Relaxed surfaces of Ga6ON5 (P3m1)

Miller indices refer to the conventional cell with roughly a = 3.2 Å, c = 15.8 Å. A slab's termination, or an adsorbate's site, needn't be the most stable one. Unless it was free, the lattice is the bulk crystal's, which may come from another functional.

A (0001) slab (6 Ga, 5 N and 1 O atoms), relaxed in PBEsol with the first 4 atoms held:
12
Lattice="3.2067 0 0 -1.6033 2.7771 0 0 0 27.7031" pbc="T T F"
N 1.603 0.926 12.339
Ga 0 0 12.98
N 0 0 14.934
Ga 0 1.851 15.566
O 0 0 7.262
Ga 0 1.851 7.8
N 0 1.851 9.744
Ga 1.603 0.926 10.395
N 0 1.851 17.516
Ga 1.603 0.926 18.16
N 1.603 0.926 20.132
Ga 0 0 20.8
